Relaxed structures from a DFT study of these cases:
- a Si vacancy with added H near the interface of SiO2 on the polar faces of 4H-SiC
- a Si vacancy near the interface of SiO2 on the polar faces of 4H-SiC

They can include metastable forms and reference structures, such as a clean host or a free molecule. Learned potentials proposed many of the starting structures, and made any amorphous part.

A periodic cell (C91H9O63Si119, charge +3), relaxed in HSE06:
282
Lattice="11.0972 0 0 -0.4268 11.089 0 -0.8096 0.6209 25.9901" pbc="T T T"
C 4.059 4.627 0.516
C 3.168 7.618 0.638
C 7.968 1.039 0.745
C 4.933 1.629 0.666
C 0.971 5.293 0.733
C 6.156 6.857 0.715
C 8.275 9.025 0.714
C 10.854 0.107 0.783
C 1.889 2.373 0.78
C 10.018 3.042 0.809
C 7.034 3.882 0.791
C 9.188 6.06 0.816
C 0.185 8.284 0.823
C 5.307 9.812 0.797
C 2.32 10.554 0.777
Si 3.628 2.892 1.237
Si 2.753 5.845 1.167
Si 5.736 5.122 1.287
Si 7.856 7.315 1.343
Si 4.876 8.079 1.328
Si 1.898 8.813 1.347
Si 7.038 10.321 1.269
Si 1.461 0.653 1.389
Si 6.597 2.166 1.352
Si 0.609 3.571 1.391
Si 8.742 4.31 1.389
Si -0.222 6.578 1.44
Si 9.982 9.495 1.38
Si 4.034 11.038 1.366
Si 9.638 1.356 1.506
C 2.752 5.835 3.136
C 3.62 2.89 3.18
C 5.73 5.101 3.204
C 7.88 7.311 3.242
C 4.879 8.065 3.229
C 1.908 8.798 3.249
C 7.036 10.305 3.203
C 1.471 0.66 3.281
C 6.597 2.14 3.25
C 0.625 3.601 3.281
C 8.741 4.347 3.272
C -0.215 6.563 3.304
C 10.002 9.516 3.276
C 4.037 11.029 3.258
C 9.605 1.377 3.351
Si 5.311 3.374 3.829
Si 2.344 4.12 3.823
Si 7.443 5.583 3.832
Si 4.448 6.331 3.804
Si 1.503 7.065 3.848
Si 6.596 8.567 3.816
Si 6.173 0.418 3.858
Si 3.186 1.171 3.859
Si 0.213 1.888 3.924
Si 8.302 2.622 3.883
Si 10.45 4.835 3.886
Si 9.589 7.797 3.875
Si 3.607 9.301 3.857
Si 0.622 10.018 3.882
Si 8.725 10.741 3.901
C 5.314 3.361 5.749
C 7.449 5.582 5.743
C 4.458 6.331 5.732
C 6.596 8.555 5.738
C 6.169 0.403 5.766
C 3.187 1.163 5.779
C 0.202 1.891 5.81
C 8.298 2.62 5.776
C 2.349 4.125 5.756
C 10.448 4.842 5.777
C 1.502 7.068 5.761
C 9.598 7.8 5.776
C 3.608 9.297 5.776
C 0.626 10.02 5.794
C 8.718 10.742 5.8
Si 5.734 5.087 6.296
Si 7.883 7.317 6.298
Si 4.885 8.06 6.311
Si 1.481 0.663 6.403
Si 9.579 1.386 6.381
Si 6.591 2.121 6.364
Si 3.612 2.884 6.383
Si 0.644 3.623 6.378
Si 8.739 4.344 6.352
Si 2.766 5.846 6.386
Si -0.205 6.567 6.358
Si 1.91 8.789 6.394
Si 10.014 9.527 6.395
Si 7.007 10.268 6.398
Si 4.04 11.019 6.394
C 8.74 4.343 8.246
C 5.734 5.081 8.245
C -0.2 6.578 8.247
C 7.888 7.32 8.236
C 1.474 0.671 8.305
C 9.569 1.38 8.266
C 6.579 2.11 8.259
C 3.619 2.882 8.298
C 0.651 3.632 8.27
C 2.775 5.863 8.322
C 4.902 8.044 8.278
C 1.923 8.793 8.31
C 10.01 9.525 8.294
C 6.989 10.258 8.327
C 4.035 11.001 8.317
Si 6.187 6.803 8.542
Si 10.05 3.091 8.845
Si 7.018 3.825 8.809
Si 9.191 6.084 8.8
Si 7.867 0.905 8.914
Si 4.884 1.641 8.936
Si 1.909 2.402 8.924
Si 4.026 4.604 8.908
Si 1.062 5.349 8.913
Si 0.204 8.295 8.897
Si 8.296 9.048 8.891
Si 2.319 10.531 8.92
Si -0.67 11.263 8.906
Si 3.219 7.592 8.952
Si 5.279 9.746 8.955
C 10.06 3.08 10.713
C 7.006 3.819 10.663
C 9.181 6.094 10.652
C 7.841 0.878 10.827
C 1.908 2.427 10.835
C 4.063 4.646 10.817
C 1.091 5.377 10.827
C 0.203 8.29 10.795
C 8.25 9.007 10.788
C 2.301 10.546 10.814
C -0.691 11.268 10.803
C 4.88 1.635 10.875
H 6.468 6.552 10.858
C 3.395 7.687 10.934
C 5.193 9.569 10.93
Si 8.754 4.327 11.097
Si 1.442 0.698 11.42
Si 5.778 4.923 11.421
Si -0.233 6.564 11.411
Si 8.022 7.285 11.415
Si 10.01 9.545 11.408
Si 9.566 1.41 11.469
Si 6.599 2.129 11.47
Si 3.588 2.896 11.523
Si 0.611 3.636 11.471
Si 2.8 5.894 11.494
Si 1.868 8.858 11.456
Si 6.965 10.236 11.466
Si 3.956 11.017 11.523
C 4.55 8.392 11.627
C 8.721 4.344 12.817
C 4.835 8.117 13.115
C 5.81 5.126 13.223
C 7.844 7.265 13.238
C 1.447 0.699 13.268
C -0.317 6.544 13.299
C 1.83 8.824 13.305
C 9.98 9.566 13.268
C 6.986 10.307 13.315
C 9.555 1.459 13.439
C 6.598 2.202 13.388
C 0.542 3.642 13.409
C 2.752 5.881 13.367
C 3.986 11.011 13.413
C 3.562 2.95 13.471
Si 7.628 5.435 13.798
Si 4.509 6.35 13.832
Si 9.564 7.828 13.848
Si 8.338 2.891 13.891
Si 10.174 4.8 13.856
Si 1.382 7.095 13.916
Si 6.608 8.567 13.868
Si 0.573 10.079 13.908
Si 8.693 10.785 13.944
Si 6.141 0.456 13.988
Si 3.122 1.177 13.988
Si 0.198 1.892 14.008
Si 5.324 3.44 13.971
Si 3.484 9.276 14.029
Si 2.21 4.219 14.067
C 8.694 4.426 15.139
O 4.848 6.298 15.437
H 1.216 7.178 15.358
O 9.417 7.916 15.456
O 6.879 8.548 15.493
O 0.636 10.245 15.538
O 6.042 0.454 15.584
O 2.917 1.046 15.601
O 5.519 3.757 15.557
O 3.377 8.924 15.611
O 8.654 10.486 15.552
O 0.406 1.689 15.65
O 1.927 4.536 15.654
Si 8.362 8.981 16.115
H 8.668 4.474 16.224
Si 1.49 0.576 16.252
Si 5.186 5.062 16.478
O 2.395 6.817 17.038
Si 2.36 5.202 17.092
Si 3.075 8.286 17.119
Si 6.21 0.735 17.168
H 10.402 1.866 17.161
O 7.43 1.77 17.319
O 3.867 4.693 17.309
O 6.256 5.407 17.615
O 4.859 1.417 17.74
O 8.631 8.912 17.665
O 1.606 0.453 17.837
O 4.525 8.19 17.791
O 6.076 10.374 17.829
O 9.982 1.543 17.963
O 2.096 9.188 18.018
O 1.503 4.649 18.328
Si 8.573 2.166 18.401
O 8.683 3.79 18.481
O 8.917 6.481 18.698
Si 5.556 9.077 18.664
Si 8.342 7.973 18.953
Si 1.461 10.362 18.953
Si 4.54 2.241 19.111
O 6.733 8.066 19.099
O 2.988 2.665 19.207
Si 5.863 5.074 19.212
O 5.492 3.509 19.263
Si 8.676 5.073 19.48
Si 1.883 3.746 19.646
O 0.058 10.01 19.642
H 4.79 5.932 19.703
O 8.134 1.476 19.791
O 4.817 9.62 19.965
O 7.194 5.233 20.111
O 0.53 3.033 20.163
O 9.039 8.602 20.241
O 2.487 10.717 20.164
O 4.931 1.23 20.296
O 9.767 4.846 20.633
Si 4.036 10.827 20.678
Si 10.08 9.691 20.811
O 2.445 4.673 20.872
Si 8.668 1.171 21.284
Si -0.513 3.603 21.281
O 9.235 10.98 21.292
O 9.553 2.458 21.725
O 1.06 6.708 21.761
O -0.251 9.015 22.065
O 7.356 0.946 22.224
Si 1.657 5.256 22.172
O 4.514 10.716 22.217
O 0.416 4.226 22.472
Si 0.195 7.64 22.759
Si 5.63 11.536 23.075
O 9.98 6.787 23.224
O 2.533 5.503 23.513
O 5.238 1.569 23.871
O 8.832 4.46 24.139
O 1.141 7.929 24.051
O 4.113 3.696 24.246
O 9.766 2.029 24.34
O 5.08 5.984 24.336
O 3.937 8.178 24.289
O 6.685 8.235 24.31
O 6.162 10.639 24.299
O 2.625 1.583 24.393
O 2.397 10.118 24.361
O 8.714 10.372 24.363
O 0.003 11.236 24.36
Si 9.6 5.874 24.488
Si 3.678 5.172 24.606
Si 4.079 2.201 24.762
Si 5.32 7.509 24.828
Si 2.44 8.56 24.768
Si 7.316 9.668 24.839
Si 1.503 11.318 24.917
Si 9.635 11.624 24.901
Si 8.804 3.116 25.065
O -0.093 5.653 25.317
O 7.458 2.132 25.366
O 8.574 6.768 25.381
H 0.997 3 25.675
H 6.254 4.489 25.686
H -0.643 8.86 25.719
H 4.466 10.445 25.694

A periodic cell (C91H9O63Si119, charge +2, net moment 1 μB), relaxed in HSE06:
282
Lattice="11.0972 0 0 -0.4268 11.089 0 -0.8096 0.6209 25.9901" pbc="T T T"
C 4.06 4.626 0.518
C 3.169 7.616 0.641
C 7.968 1.038 0.747
C 4.934 1.626 0.667
C 0.972 5.291 0.736
C 6.157 6.855 0.717
C 8.276 9.024 0.715
C 10.855 0.105 0.784
C 1.89 2.372 0.78
C 10.018 3.041 0.809
C 7.035 3.881 0.793
C 9.188 6.059 0.818
C 0.186 8.283 0.824
C 5.308 9.81 0.799
C 2.321 10.552 0.779
Si 3.629 2.89 1.242
Si 2.754 5.844 1.175
Si 5.737 5.12 1.294
Si 7.856 7.314 1.35
Si 4.877 8.077 1.336
Si 7.038 10.319 1.277
Si 1.462 0.652 1.393
Si 6.598 2.165 1.357
Si 0.61 3.57 1.395
Si 8.742 4.309 1.394
Si -0.222 6.576 1.444
Si 1.9 8.811 1.354
Si 9.984 9.493 1.385
Si 4.036 11.035 1.372
Si 9.638 1.355 1.509
C 2.754 5.834 3.138
C 3.622 2.888 3.179
C 5.73 5.101 3.206
C 7.88 7.31 3.243
C 4.881 8.063 3.231
C 7.037 10.303 3.205
C 1.473 0.658 3.28
C 9.606 1.376 3.35
C 6.598 2.139 3.25
C 0.625 3.599 3.28
C 8.741 4.346 3.272
C -0.214 6.562 3.303
C 1.911 8.796 3.251
C 10.004 9.514 3.275
C 4.038 11.025 3.26
Si 5.312 3.374 3.837
Si 2.346 4.118 3.827
Si 7.443 5.582 3.841
Si 4.45 6.331 3.817
Si 6.596 8.564 3.828
Si 6.173 0.416 3.864
Si 3.188 1.168 3.864
Si 0.215 1.886 3.927
Si 8.303 2.621 3.888
Si 10.451 4.834 3.89
Si 1.504 7.064 3.854
Si 9.589 7.795 3.882
Si 3.611 9.297 3.87
Si 0.624 10.016 3.887
Si 8.727 10.74 3.905
C 5.315 3.363 5.749
C 7.449 5.582 5.744
C 4.46 6.332 5.738
C 6.596 8.553 5.744
C 6.171 0.401 5.765
C 3.189 1.16 5.777
C 0.204 1.888 5.808
C 8.299 2.619 5.775
C 2.35 4.122 5.751
C 10.449 4.841 5.775
C 1.503 7.067 5.759
C 9.596 7.799 5.775
C 3.615 9.291 5.784
C 0.629 10.018 5.792
C 8.722 10.741 5.796
Si 5.736 5.091 6.316
Si 7.879 7.315 6.317
Si 1.484 0.66 6.407
Si 9.581 1.385 6.383
Si 6.59 2.12 6.367
Si 3.613 2.881 6.385
Si 0.645 3.621 6.38
Si 8.738 4.344 6.356
Si 2.767 5.842 6.391
Si -0.204 6.568 6.361
Si 4.893 8.053 6.351
Si 1.914 8.787 6.403
Si 10.016 9.525 6.397
Si 7.01 10.267 6.403
Si 4.043 11.015 6.404
C 8.74 4.344 8.244
C 5.735 5.077 8.241
C -0.197 6.578 8.245
C 7.893 7.32 8.232
C 1.477 0.668 8.303
C 9.572 1.381 8.262
C 6.58 2.107 8.256
C 3.617 2.879 8.292
C 0.65 3.629 8.265
C 2.774 5.856 8.31
C 4.91 8.037 8.308
C 1.925 8.789 8.307
C 10.014 9.527 8.289
C 6.996 10.261 8.316
C 4.039 11 8.314
Si 6.201 6.792 8.675
Si 10.05 3.092 8.844
Si 7.013 3.825 8.806
Si 9.192 6.09 8.795
Si 7.869 0.903 8.913
Si 4.882 1.64 8.94
Si 1.909 2.4 8.924
Si 4.026 4.601 8.904
Si 1.064 5.347 8.911
Si 0.207 8.297 8.901
Si 8.3 9.048 8.887
Si 2.325 10.526 8.93
Si -0.667 11.264 8.906
Si 3.215 7.579 8.975
Si 5.291 9.753 8.979
C 9.183 6.094 10.644
C 10.057 3.083 10.709
C 7.007 3.818 10.656
C 7.845 0.887 10.823
C 1.902 2.427 10.832
C 4.05 4.642 10.809
C 1.082 5.371 10.822
C 0.195 8.299 10.794
C 8.256 9.023 10.781
C 2.296 10.551 10.816
C -0.692 11.275 10.8
C 4.87 1.647 10.871
C 3.314 7.683 10.924
C 5.193 9.655 10.925
Si 8.751 4.33 11.088
H 5.47 7.514 11.207
Si 1.447 0.694 11.419
Si 5.76 4.905 11.409
Si -0.229 6.572 11.406
Si 8.048 7.308 11.403
Si 1.889 8.838 11.445
Si 10.014 9.55 11.402
Si 9.564 1.414 11.464
Si 6.589 2.126 11.463
Si 3.585 2.895 11.515
Si 0.607 3.638 11.466
Si 2.794 5.909 11.478
Si 6.95 10.243 11.453
Si 3.978 11.001 11.507
C 4.71 8.244 11.565
C 8.72 4.347 12.807
C 5.805 5.132 13.213
C 7.839 7.27 13.224
C 4.825 8.128 13.21
C 1.442 0.704 13.268
C -0.316 6.547 13.292
C 1.829 8.829 13.307
C 9.98 9.572 13.262
C 6.984 10.303 13.313
C 9.552 1.462 13.434
C 6.594 2.201 13.38
C 0.54 3.645 13.407
C 2.756 5.884 13.362
C 3.979 11.017 13.414
C 3.557 2.952 13.463
Si 10.172 4.805 13.846
Si 7.624 5.439 13.778
Si 4.516 6.366 13.847
Si 9.568 7.834 13.833
Si 8.333 2.893 13.878
Si 1.39 7.102 13.907
Si 6.588 8.559 13.881
Si 0.58 10.078 13.902
Si 8.687 10.785 13.933
Si 6.132 0.449 13.977
Si 3.123 1.174 13.979
Si 0.195 1.894 14.003
Si 5.318 3.437 13.957
Si 3.507 9.257 14.021
Si 2.214 4.225 14.055
C 8.688 4.431 15.125
H 1.211 7.165 15.35
O 9.427 7.916 15.444
O 5.519 3.737 15.55
O 4.84 6.27 15.458
O 6.895 8.544 15.507
O 0.627 10.249 15.536
O 8.662 10.49 15.547
O 6.051 0.461 15.58
O 2.909 1.061 15.599
O 3.346 8.945 15.624
O 0.393 1.69 15.651
O 1.939 4.528 15.652
Si 8.377 8.983 16.104
Si 1.487 0.578 16.241
H 8.659 4.48 16.21
Si 5.184 5.033 16.478
O 2.407 6.806 17.047
H 10.383 1.829 17.13
Si 2.37 5.192 17.086
Si 3.067 8.287 17.11
Si 6.209 0.744 17.158
O 7.429 1.779 17.324
O 3.87 4.666 17.324
O 6.258 5.378 17.617
O 4.861 1.433 17.736
O 8.652 8.916 17.657
O 1.61 0.446 17.831
O 4.518 8.199 17.791
O 6.07 10.388 17.836
O 9.985 1.547 17.959
O 2.081 9.165 18.034
O 1.506 4.643 18.325
Si 8.577 2.168 18.399
O 8.688 3.792 18.491
O 8.921 6.484 18.701
Si 5.554 9.081 18.653
Si 8.347 7.981 18.941
Si 1.461 10.358 18.946
Si 4.539 2.24 19.114
O 6.738 8.072 19.08
O 2.986 2.655 19.223
Si 5.862 5.07 19.212
O 5.486 3.507 19.296
Si 8.674 5.077 19.482
Si 1.882 3.745 19.643
H 4.794 5.939 19.696
O 0.058 10.022 19.65
O 8.143 1.477 19.791
O 4.829 9.611 19.972
O 7.193 5.238 20.112
O 0.526 3.037 20.165
O 9.036 8.609 20.236
O 2.491 10.71 20.159
O 4.937 1.22 20.29
O 9.763 4.852 20.641
Si 4.039 10.818 20.672
Si 10.078 9.694 20.811
O 2.442 4.673 20.872
Si 8.668 1.173 21.285
Si -0.515 3.607 21.282
O 9.234 10.981 21.301
O 9.552 2.461 21.729
O 1.06 6.707 21.764
O -0.257 9.011 22.065
O 7.353 0.949 22.222
Si 1.657 5.255 22.174
O 4.512 10.715 22.215
O 0.415 4.227 22.475
Si 0.193 7.639 22.762
Si 5.628 11.536 23.073
O 9.98 6.786 23.226
O 2.534 5.5 23.514
O 5.236 1.568 23.87
O 8.836 4.457 24.138
O 1.141 7.929 24.051
O 4.111 3.694 24.248
O 9.767 2.026 24.342
O 5.079 5.984 24.336
O 3.935 8.175 24.291
O 6.682 8.235 24.312
O 6.163 10.638 24.295
O 2.626 1.579 24.394
O 2.396 10.116 24.363
O 8.713 10.372 24.364
O 0.004 11.234 24.361
Si 9.6 5.872 24.492
Si 3.677 5.17 24.612
Si 4.079 2.199 24.767
Si 5.319 7.507 24.834
Si 2.44 8.558 24.774
Si 7.315 9.668 24.843
Si 1.503 11.316 24.922
Si 9.636 11.622 24.905
Si 8.805 3.114 25.069
O -0.091 5.656 25.318
O 7.458 2.131 25.366
O 8.57 6.763 25.381
H 0.999 2.999 25.675
H 6.254 4.488 25.688
H -0.64 8.859 25.72
H 4.468 10.443 25.696

A periodic cell (C91H9O63Si119, charge +1), relaxed in HSE06:
282
Lattice="11.0972 0 0 -0.4268 11.089 0 -0.8096 0.6209 25.9901" pbc="T T T"
C 4.062 4.622 0.523
C 3.172 7.612 0.645
C 4.938 1.622 0.672
C 0.976 5.288 0.741
C 6.159 6.85 0.721
C 8.278 9.02 0.718
C 10.858 0.101 0.787
C 7.971 1.033 0.751
C 1.893 2.367 0.783
C 10.022 3.037 0.812
C 7.038 3.877 0.796
C 9.191 6.056 0.822
C 0.19 8.279 0.829
C 5.311 9.805 0.803
C 2.324 10.548 0.784
Si 2.758 5.84 1.186
Si 3.632 2.885 1.252
Si 5.74 5.116 1.304
Si 4.88 8.073 1.347
Si 7.041 10.314 1.287
Si 1.466 0.648 1.401
Si 6.602 2.161 1.365
Si 0.615 3.566 1.402
Si 8.745 4.306 1.401
Si 7.859 7.31 1.359
Si 1.903 8.807 1.364
Si 9.987 9.489 1.392
Si 4.039 11.03 1.382
Si 9.641 1.351 1.515
Si -0.219 6.572 1.451
C 2.76 5.83 3.143
C 3.627 2.884 3.183
C 5.734 5.097 3.21
C 7.883 7.306 3.246
C 4.885 8.057 3.236
C 7.041 10.297 3.21
C 1.477 0.654 3.283
C 6.601 2.134 3.253
C 0.629 3.595 3.281
C 8.744 4.342 3.275
C -0.211 6.559 3.306
C 1.917 8.793 3.256
C 10.007 9.509 3.278
C 4.041 11.018 3.265
C 9.61 1.372 3.351
Si 5.317 3.371 3.848
Si 2.35 4.114 3.835
Si 4.456 6.327 3.833
Si 6.599 8.556 3.845
Si 6.177 0.411 3.873
Si 3.193 1.163 3.872
Si 0.218 1.882 3.933
Si 8.306 2.617 3.894
Si 10.455 4.83 3.896
Si 7.446 5.579 3.853
Si 1.508 7.059 3.863
Si 9.591 7.79 3.893
Si 3.618 9.289 3.887
Si 0.628 10.011 3.896
Si 8.731 10.735 3.913
C 7.454 5.577 5.748
C 4.467 6.327 5.747
C 6.174 0.396 5.767
C 3.194 1.155 5.78
C 0.208 1.885 5.809
C 8.303 2.614 5.774
C 5.321 3.362 5.752
C 2.355 4.119 5.753
C 10.454 4.837 5.775
C 1.508 7.063 5.761
C 9.597 7.793 5.779
C 6.6 8.545 5.753
C 3.626 9.28 5.796
C 0.634 10.014 5.795
C 8.725 10.736 5.798
Si 5.744 5.091 6.346
Si 7.878 7.306 6.347
Si 1.488 0.657 6.413
Si 9.583 1.38 6.388
Si 6.592 2.116 6.373
Si 3.62 2.879 6.391
Si 0.65 3.618 6.384
Si 8.742 4.34 6.36
Si 2.775 5.841 6.399
Si -0.2 6.565 6.366
Si 4.907 8.039 6.396
Si 1.921 8.782 6.412
Si 10.019 9.518 6.403
Si 7.012 10.259 6.411
Si 4.047 11.007 6.413
C 8.748 4.336 8.238
C 5.746 5.073 8.243
C -0.188 6.575 8.242
C 7.896 7.308 8.236
C 1.478 0.667 8.303
C 9.574 1.377 8.261
C 6.583 2.099 8.254
C 3.62 2.877 8.292
C 0.655 3.627 8.264
C 2.78 5.855 8.31
C 4.931 8.016 8.338
C 1.928 8.787 8.31
C 10.016 9.523 8.289
C 6.997 10.255 8.315
C 4.041 10.996 8.317
Si 10.053 3.088 8.844
Si 7.018 3.817 8.808
Si 9.2 6.085 8.798
Si 7.87 0.895 8.915
Si 4.885 1.638 8.942
Si 1.913 2.399 8.926
Si 4.038 4.602 8.906
Si 1.072 5.346 8.913
Si 6.231 6.761 8.853
Si 0.209 8.294 8.904
Si 8.298 9.036 8.889
Si 2.326 10.524 8.934
Si -0.667 11.259 8.909
Si 3.225 7.58 8.987
Si 5.29 9.742 8.991
C 9.192 6.085 10.64
C 10.063 3.077 10.707
C 7.015 3.811 10.653
C 7.843 0.884 10.82
C 1.908 2.432 10.831
C 4.068 4.661 10.805
C 1.085 5.373 10.819
C 0.185 8.299 10.792
C 8.239 9.005 10.777
C 2.289 10.556 10.818
C -0.696 11.268 10.798
C 4.87 1.657 10.867
C 3.291 7.695 10.93
C 5.18 9.676 10.93
Si 8.755 4.326 11.08
H 5.426 7.552 11.24
Si 5.821 5.032 11.329
Si 7.932 7.243 11.326
Si 1.442 0.699 11.415
Si 6.592 2.142 11.449
Si -0.242 6.568 11.394
Si 1.875 8.842 11.444
Si 9.988 9.537 11.391
Si 6.945 10.237 11.444
Si 9.561 1.41 11.457
Si 3.599 2.922 11.5
Si 0.611 3.641 11.46
Si 2.799 5.914 11.469
Si 3.974 11.016 11.504
C 4.685 8.267 11.58
C 8.719 4.349 12.799
C 5.803 5.149 13.181
C 7.823 7.272 13.192
C 4.803 8.149 13.228
C 1.434 0.71 13.267
C -0.323 6.55 13.282
C 1.818 8.838 13.309
C 9.967 9.574 13.253
C 6.975 10.307 13.308
C 9.545 1.465 13.43
C 6.591 2.208 13.368
C 0.537 3.651 13.405
C 2.751 5.892 13.356
C 3.97 11.03 13.413
C 3.556 2.964 13.451
Si 10.166 4.812 13.837
Si 7.614 5.451 13.76
Si 4.516 6.376 13.831
Si 9.541 7.829 13.798
Si 8.326 2.9 13.868
Si 5.322 3.463 13.919
Si 1.379 7.107 13.896
Si 6.577 8.558 13.866
Si 0.565 10.081 13.893
Si 8.678 10.786 13.922
Si 6.127 0.46 13.963
Si 3.117 1.19 13.968
Si 0.186 1.9 13.996
Si 2.215 4.232 14.041
Si 3.495 9.271 14.023
C 8.68 4.439 15.115
H 1.206 7.162 15.341
O 9.415 7.911 15.418
O 5.516 3.746 15.524
O 4.829 6.276 15.45
O 6.887 8.544 15.498
O 0.617 10.255 15.533
O 8.657 10.491 15.54
O 6.054 0.468 15.572
O 2.901 1.077 15.592
O 1.945 4.527 15.647
O 3.327 8.971 15.634
O 0.381 1.694 15.651
Si 8.373 8.978 16.08
Si 1.481 0.584 16.227
H 8.65 4.49 16.2
Si 5.184 5.035 16.454
O 2.407 6.808 17.048
Si 6.204 0.751 17.144
H 10.368 1.806 17.103
Si 2.377 5.194 17.073
Si 3.059 8.293 17.104
O 7.422 1.787 17.329
O 3.877 4.669 17.32
O 6.259 5.374 17.601
O 8.653 8.911 17.638
O 4.856 1.442 17.727
O 1.61 0.447 17.822
O 4.51 8.206 17.791
O 6.063 10.399 17.836
O 9.984 1.553 17.95
O 2.074 9.158 18.046
O 1.516 4.649 18.321
Si 8.577 2.17 18.394
O 8.688 3.793 18.498
Si 5.551 9.087 18.644
O 8.922 6.488 18.702
Si 8.347 7.987 18.924
Si 1.461 10.365 18.938
Si 4.538 2.244 19.105
O 6.738 8.079 19.07
O 2.983 2.655 19.227
Si 5.856 5.076 19.191
O 5.48 3.514 19.297
Si 8.667 5.083 19.481
Si 1.883 3.752 19.636
H 4.79 5.947 19.675
O 0.061 10.037 19.656
O 8.151 1.477 19.79
O 4.832 9.612 19.972
O 7.183 5.247 20.102
O 0.522 3.051 20.159
O 9.035 8.62 20.221
O 2.495 10.72 20.152
O 4.944 1.223 20.279
O 9.751 4.858 20.648
Si 4.043 10.824 20.664
Si 10.078 9.696 20.807
O 2.443 4.674 20.872
Si 8.671 1.175 21.285
Si -0.519 3.615 21.279
O 9.234 10.981 21.309
O 9.556 2.462 21.728
O 1.062 6.707 21.767
O -0.263 9.004 22.061
O 7.354 0.955 22.221
Si 1.66 5.254 22.175
O 4.512 10.724 22.21
O 0.414 4.228 22.473
Si 0.194 7.637 22.764
Si 5.629 11.537 23.073
O 9.982 6.781 23.23
O 2.536 5.495 23.516
O 5.238 1.567 23.874
O 8.843 4.452 24.14
O 1.143 7.931 24.05
O 9.77 2.021 24.343
O 4.109 3.69 24.252
O 5.078 5.981 24.337
O 3.936 8.171 24.294
O 6.681 8.233 24.315
O 6.166 10.633 24.288
O 2.63 1.573 24.397
O 2.398 10.112 24.366
O 8.714 10.369 24.366
O 0.007 11.23 24.365
Si 9.604 5.868 24.498
Si 3.678 5.167 24.62
Si 4.081 2.196 24.776
Si 5.32 7.503 24.842
Si 2.442 8.555 24.781
Si 7.316 9.666 24.849
Si 1.506 11.312 24.93
Si 9.639 11.617 24.912
Si 8.81 3.109 25.075
O -0.086 5.657 25.321
O 7.463 2.125 25.368
O 8.57 6.757 25.383
H 1.003 2.994 25.679
H 6.257 4.484 25.692
H -0.634 8.856 25.724
H 4.471 10.438 25.7
